Relaxed structures: P-3m1 Cs2PtC2(10-10) on Cmcm Ta3N5(110)

2 cells of Cs2PtC2(10-10) on 1 of Ta3N5(110), with [1-210] along [1-10]; the film is strained by −1.2% and −2.9% in the plane and +2.3% along its normal. The learned potential PET-MAD placed the film on the substrate, for up to three pairs of terminations. DFT then relaxed up to 6 Å on each side of the interface, with the rest of the substrate held and the rest of the film rigid, and the same atoms of each slab alone.

The interface (20 C, 20 Cs, 70 N, 10 Pt and 42 Ta atoms), relaxed in r2SCAN+rVV10:
162
Lattice="5.4743 0 0 0 10.272 0 0 0 64" pbc="T T F"
N 0.017 5.902 7.253
N 0.022 9.509 7.255
N 0.725 2.568 7.556
Ta 0.86 7.705 7.789
Ta 1.366 0.642 7.974
Ta 1.364 4.5 7.973
N 2.422 6.398 8.096
N 2.427 9.009 8.091
N 3.302 1.212 8.456
N 3.303 3.927 8.451
Ta 4.069 5.758 8.732
Ta 4.071 9.65 8.733
Ta 4.644 2.568 9.008
N 5.16 7.705 9.28
N 0.367 0.751 9.542
N 0.366 4.384 9.541
N 3.914 5.898 10.847
N 3.913 9.512 10.846
N 4.569 2.568 11.102
Ta 4.955 7.702 11.306
Ta 0.092 0.607 11.534
Ta 0.092 4.526 11.534
N 0.919 6.36 11.887
N 0.922 9.046 11.887
N 1.83 1.224 12.154
N 1.83 3.912 12.154
Ta 2.659 5.753 12.468
Ta 2.659 9.655 12.468
Ta 3.265 2.568 12.697
N 3.649 7.704 12.842
N 4.333 0.757 13.101
N 4.333 4.379 13.101
N 2.53 5.893 14.49
N 2.53 9.515 14.49
N 3.214 2.568 14.749
Ta 3.597 7.704 14.894
Ta 4.203 0.617 15.123
Ta 4.203 4.519 15.123
N 5.033 6.36 15.437
N 5.033 9.048 15.437
N 0.459 1.224 15.777
N 0.459 3.912 15.777
Ta 1.289 5.753 16.091
Ta 1.289 9.655 16.091
Ta 1.895 2.568 16.321
N 2.278 7.704 16.466
N 2.962 0.757 16.724
N 2.962 4.379 16.724
N 1.159 5.893 18.113
N 1.159 9.515 18.113
N 1.843 2.568 18.372
Ta 2.226 7.704 18.517
Ta 2.832 0.617 18.746
Ta 2.832 4.519 18.746
N 3.662 6.36 19.06
N 3.662 9.048 19.06
N 4.563 1.224 19.401
N 4.563 3.912 19.401
Ta 5.392 5.753 19.715
Ta 5.392 9.655 19.715
Ta 0.524 2.568 19.944
N 0.907 7.704 20.089
N 1.591 0.757 20.348
N 1.591 4.379 20.348
N 5.263 5.893 21.737
N 5.263 9.515 21.737
N 0.472 2.568 21.995
Ta 0.856 7.704 22.14
Ta 1.462 0.617 22.37
Ta 1.462 4.519 22.37
N 2.291 6.36 22.683
N 2.291 9.048 22.683
N 3.192 1.224 23.024
N 3.192 3.912 23.024
Ta 4.021 5.753 23.338
Ta 4.021 9.655 23.338
Ta 4.627 2.568 23.567
N 5.011 7.704 23.712
N 0.221 0.757 23.971
N 0.221 4.379 23.971
N 3.892 5.893 25.36
N 3.892 9.515 25.36
N 4.576 2.568 25.619
Ta 4.959 7.704 25.764
Ta 0.091 0.617 25.993
Ta 0.091 4.519 25.993
N 0.92 6.359 26.295
N 0.92 9.049 26.292
N 1.83 1.223 26.601
N 1.83 3.914 26.602
Ta 2.656 5.745 26.923
Ta 2.655 9.665 26.918
Ta 3.261 2.57 27.148
N 3.643 7.703 27.369
N 4.321 0.756 27.63
N 4.321 4.381 27.632
N 2.39 5.871 28.944
N 2.392 9.535 28.936
N 3.053 2.568 29.166
Ta 3.557 7.703 29.428
Ta 4.171 0.598 29.697
Ta 4.171 4.538 29.702
N 4.923 9.054 30.045
N 4.922 6.353 30.056
N 0.339 1.249 30.374
N 0.341 3.886 30.374
Ta 1.393 5.764 30.527
Ta 1.393 9.643 30.514
Ta 1.911 2.566 30.667
N 2.058 7.708 30.914
N 2.769 0.776 31.22
N 2.769 4.354 31.225
Cs 4.248 7.697 33.249
Cs 4.472 2.556 33.409
C 1.646 4.118 35.023
Pt 1.568 6.051 34.999
C 1.551 7.989 35.02
C 1.602 9.254 35.004
Pt 1.672 0.916 35.061
C 1.7 2.855 35.09
Cs 4.365 4.637 36.711
Cs 4.372 9.735 36.696
Cs 1.638 7.42 38.329
Cs 1.641 2.277 38.354
Pt 4.423 0.752 40.022
C 4.353 2.694 40.032
C 4.5 3.944 40.011
Pt 4.423 5.888 40.022
C 4.353 7.83 40.032
C 4.5 9.08 40.011
Cs 1.718 4.453 41.709
Cs 1.718 9.589 41.709
Cs 4.407 2.17 43.335
Cs 4.407 7.306 43.335
Pt 1.686 0.752 45.018
C 1.615 2.694 45.028
C 1.763 3.944 45.007
Pt 1.686 5.888 45.018
C 1.615 7.83 45.028
C 1.763 9.08 45.007
Cs 4.456 4.453 46.706
Cs 4.456 9.589 46.706
Cs 1.67 2.17 48.332
Cs 1.67 7.306 48.332
Pt 4.423 0.752 50.014
C 4.353 2.694 50.025
C 4.5 3.944 50.004
Pt 4.423 5.888 50.014
C 4.353 7.83 50.025
C 4.5 9.08 50.004
Cs 1.718 4.453 51.702
Cs 1.718 9.589 51.702
Cs 4.467 2.094 53.264
Cs 4.467 7.23 53.264
Pt 1.717 0.853 55.016
C 1.72 2.789 54.996
C 1.722 4.05 54.961
Pt 1.717 5.989 55.016
C 1.72 7.925 54.996
C 1.722 9.186 54.961
Cs 4.465 4.067 56.643
Cs 4.465 9.203 56.643

The strained slab of P-3m1 Cs2PtC2(10-10) alone (20 C, 20 Cs and 10 Pt atoms), relaxed in r2SCAN+rVV10:
50
Lattice="5.4743 0 0 0 10.272 0 0 0 38.4" pbc="T T F"
Cs 4.375 2.543 7.614
Cs 4.381 7.678 7.614
Pt 1.64 0.683 9.204
C 1.638 2.619 9.225
C 1.64 3.883 9.191
Pt 1.644 5.819 9.203
C 1.643 7.754 9.224
C 1.642 9.018 9.191
Cs 4.383 4.56 10.949
Cs 4.383 9.698 10.949
Cs 1.656 2.217 12.518
Cs 1.656 7.355 12.517
Pt 4.441 0.705 14.214
C 4.37 2.647 14.224
C 4.517 3.897 14.203
Pt 4.441 5.841 14.214
C 4.37 7.783 14.224
C 4.517 9.033 14.203
Cs 1.736 4.406 15.902
Cs 1.736 9.542 15.902
Cs 4.424 2.123 17.528
Cs 4.424 7.259 17.528
Pt 1.703 0.705 19.21
C 1.633 2.647 19.221
C 1.78 3.897 19.199
Pt 1.703 5.841 19.21
C 1.633 7.783 19.221
C 1.78 9.033 19.199
Cs 4.473 4.406 20.898
Cs 4.473 9.542 20.898
Cs 1.687 2.123 22.524
Cs 1.687 7.259 22.524
Pt 4.441 0.705 24.207
C 4.37 2.647 24.217
C 4.517 3.897 24.196
Pt 4.441 5.841 24.207
C 4.37 7.783 24.217
C 4.517 9.033 24.196
Cs 1.736 4.406 25.895
Cs 1.736 9.542 25.895
Cs 4.484 2.047 27.457
Cs 4.484 7.183 27.457
Pt 1.734 0.806 29.208
C 1.737 2.741 29.188
C 1.739 4.003 29.154
Pt 1.734 5.942 29.208
C 1.737 7.878 29.188
C 1.739 9.139 29.154
Cs 4.482 4.02 30.835
Cs 4.482 9.156 30.835
